Relaxed structures: Sc3IrO

Films of Sc3IrO with (10-10) faces were cut to different thicknesses. Each has the bulk's composition, and bare surfaces. Indices refer to the conventional cell of the ordered crystal (R-3c). The in-plane lattice was held at the bulk's, and all atoms relaxed.

The (10-10) surface of Sc3IrO (R-3c), 3.5 Å film, relaxed in r2SCAN:
20
Lattice="14.8862 0 0 0 6.1184 0 0 0 15.7094" pbc="T T F"
Sc 4.017 0.592 6.702
Sc 11.46 2.467 6.702
Sc 5.907 3.652 6.703
Sc 13.35 5.525 6.703
Sc 8.683 0 7.315
Sc 1.24 3.059 7.315
O 2.487 1.53 7.854
Ir 6.233 1.529 7.854
O 9.93 1.53 7.854
Ir 13.676 1.53 7.854
Ir 3.691 4.589 7.855
O 7.437 4.589 7.855
Ir 11.134 4.589 7.855
O 14.881 4.589 7.855
Sc 1.241 0 8.395
Sc 8.684 3.059 8.395
Sc 11.46 0.593 9.007
Sc 4.017 2.466 9.007
Sc 13.35 3.652 9.007
Sc 5.907 5.526 9.007

The (10-10) surface of Sc3IrO (R-3c), 3.5 Å film, relaxed in PBEsol:
20
Lattice="14.7153 0 0 0 6.0758 0 0 0 15.7094" pbc="T T F"
Sc 3.984 0.607 6.696
Sc 11.342 2.431 6.696
Sc 5.826 3.645 6.696
Sc 13.184 5.469 6.696
Sc 8.583 0.001 7.317
Sc 1.226 3.037 7.317
O 2.47 1.519 7.855
Ir 6.167 1.519 7.855
O 9.827 1.519 7.855
Ir 13.524 1.519 7.855
Ir 3.644 4.557 7.855
O 7.34 4.557 7.854
Ir 11.001 4.557 7.855
O 14.698 4.557 7.854
Sc 8.584 3.039 8.392
Sc 1.227 6.075 8.392
Sc 11.342 0.607 9.014
Sc 3.984 2.431 9.014
Sc 13.184 3.645 9.014
Sc 5.826 5.469 9.014

The (10-10) surface of Sc3IrO (R-3c), 5.3 Å film, relaxed in r2SCAN:
30
Lattice="14.8862 0 0 0 6.1184 0 0 0 17.4634" pbc="T T F"
Sc 4.173 0.492 6.522
Sc 11.616 2.568 6.522
O 10.021 1.421 6.955
O 2.578 1.638 6.955
Sc 5.921 4.078 7.249
Sc 13.364 5.099 7.249
Sc 8.536 0.03 7.359
Sc 1.093 3.03 7.359
Ir 13.762 1.428 7.561
Ir 6.319 1.631 7.561
Sc 1.402 0.112 7.95
Sc 8.845 2.947 7.95
Sc 11.165 0.75 8.732
Sc 3.722 2.309 8.732
Ir 11.165 4.223 8.732
O 0 4.589 8.732
O 7.443 4.589 8.732
Ir 3.722 4.954 8.732
Sc 6.041 0.112 9.513
Sc 13.484 2.947 9.513
Ir 8.568 1.428 9.903
Ir 1.125 1.631 9.903
Sc 13.793 0.03 10.105
Sc 6.35 3.03 10.105
Sc 1.522 4.078 10.214
Sc 8.965 5.099 10.214
O 12.309 1.421 10.509
O 4.865 1.638 10.509
Sc 3.271 0.492 10.941
Sc 10.714 2.568 10.941

The (10-10) surface of Sc3IrO (R-3c), 5.3 Å film, relaxed in PBEsol:
30
Lattice="14.7153 0 0 0 6.0758 0 0 0 17.4634" pbc="T T F"
Sc 4.131 0.492 6.531
Sc 11.489 2.546 6.531
O 9.904 1.404 6.956
O 2.547 1.634 6.956
Sc 5.84 4.07 7.256
Sc 13.198 5.044 7.256
Sc 8.427 0.014 7.377
Sc 1.07 3.024 7.377
Ir 13.607 1.418 7.581
Ir 6.249 1.62 7.581
Sc 1.371 0.104 7.93
Sc 8.728 2.934 7.93
Sc 11.036 0.752 8.732
Sc 3.679 2.286 8.732
Ir 11.036 4.186 8.732
O 0 4.557 8.732
O 7.358 4.557 8.732
Ir 3.679 4.928 8.732
Sc 5.987 0.104 9.533
Sc 13.345 2.934 9.533
Ir 8.466 1.418 9.882
Ir 1.108 1.62 9.882
Sc 13.646 0.014 10.087
Sc 6.288 3.024 10.087
Sc 1.518 4.07 10.207
Sc 8.875 5.044 10.207
O 12.169 1.404 10.508
O 4.811 1.634 10.508
Sc 3.226 0.492 10.933
Sc 10.584 2.546 10.933

The (10-10) surface of Sc3IrO (R-3c), 7.0 Å film, relaxed in r2SCAN:
40
Lattice="14.8862 0 0 0 6.1184 0 0 0 19.2174" pbc="T T F"
Sc 3.994 0.416 6.532
Sc 11.437 2.643 6.532
Sc 5.811 3.904 7.034
Sc 13.254 5.274 7.034
O 9.945 1.422 7.185
O 2.502 1.637 7.185
Sc 1.252 3.248 7.271
Sc 8.695 5.93 7.271
Ir 6.242 1.529 7.411
Ir 13.685 1.53 7.411
Sc 1.306 0.245 8.193
Sc 8.749 2.815 8.193
Ir 11.037 4.408 8.496
O 7.421 4.539 8.502
O 14.864 4.638 8.502
Ir 3.594 4.77 8.496
Sc 11.118 0.918 8.906
Sc 3.675 2.142 8.906
Sc 13.453 3.139 9.247
Sc 6.01 6.038 9.247
Sc 13.839 0.08 9.971
Sc 6.396 2.979 9.971
Sc 1.287 3.977 10.312
Sc 8.73 5.201 10.312
Ir 1.368 1.349 10.721
O 4.984 1.48 10.716
O 12.427 1.579 10.716
Ir 8.811 1.71 10.721
Sc 11.099 3.304 11.024
Sc 3.656 5.874 11.024
Ir 6.163 4.589 11.807
Ir 13.606 4.589 11.807
Sc 11.153 0.189 11.946
Sc 3.71 2.87 11.946
O 2.46 4.482 12.032
O 9.903 4.696 12.032
Sc 6.594 0.845 12.184
Sc 14.037 2.214 12.184
Sc 8.411 3.475 12.685
Sc 0.968 5.702 12.685

The (10-10) surface of Sc3IrO (R-3c), 7.0 Å film, relaxed in PBEsol:
40
Lattice="14.7153 0 0 0 6.0758 0 0 0 19.2174" pbc="T T F"
Sc 3.949 0.428 6.552
Sc 11.307 2.61 6.552
Sc 5.716 3.917 7.061
Sc 13.074 5.196 7.061
O 9.822 1.404 7.182
O 2.464 1.634 7.182
Sc 1.22 3.235 7.289
Sc 8.578 5.879 7.289
Ir 6.176 1.531 7.413
Ir 13.533 1.507 7.413
Sc 1.264 0.247 8.182
Sc 8.622 2.791 8.182
Ir 10.909 4.371 8.522
O 7.329 4.514 8.522
O 14.686 4.6 8.522
Ir 3.552 4.742 8.522
Sc 10.974 0.926 8.921
Sc 3.616 2.112 8.921
Sc 13.319 3.08 9.266
Sc 5.961 6.034 9.266
Sc 13.659 0.042 9.951
Sc 6.302 2.996 9.951
Sc 1.289 3.964 10.297
Sc 8.647 5.15 10.297
Ir 1.353 1.333 10.696
O 4.934 1.476 10.695
O 12.292 1.562 10.695
Ir 8.711 1.705 10.696
Sc 10.999 3.285 11.035
Sc 3.641 5.829 11.035
Ir 13.445 4.545 11.804
Ir 6.087 4.569 11.804
Sc 11.043 0.197 11.928
Sc 3.685 2.841 11.928
O 2.441 4.441 12.035
O 9.798 4.672 12.035
Sc 6.546 0.879 12.156
Sc 13.904 2.159 12.156
Sc 8.314 3.466 12.666
Sc 0.956 5.648 12.666
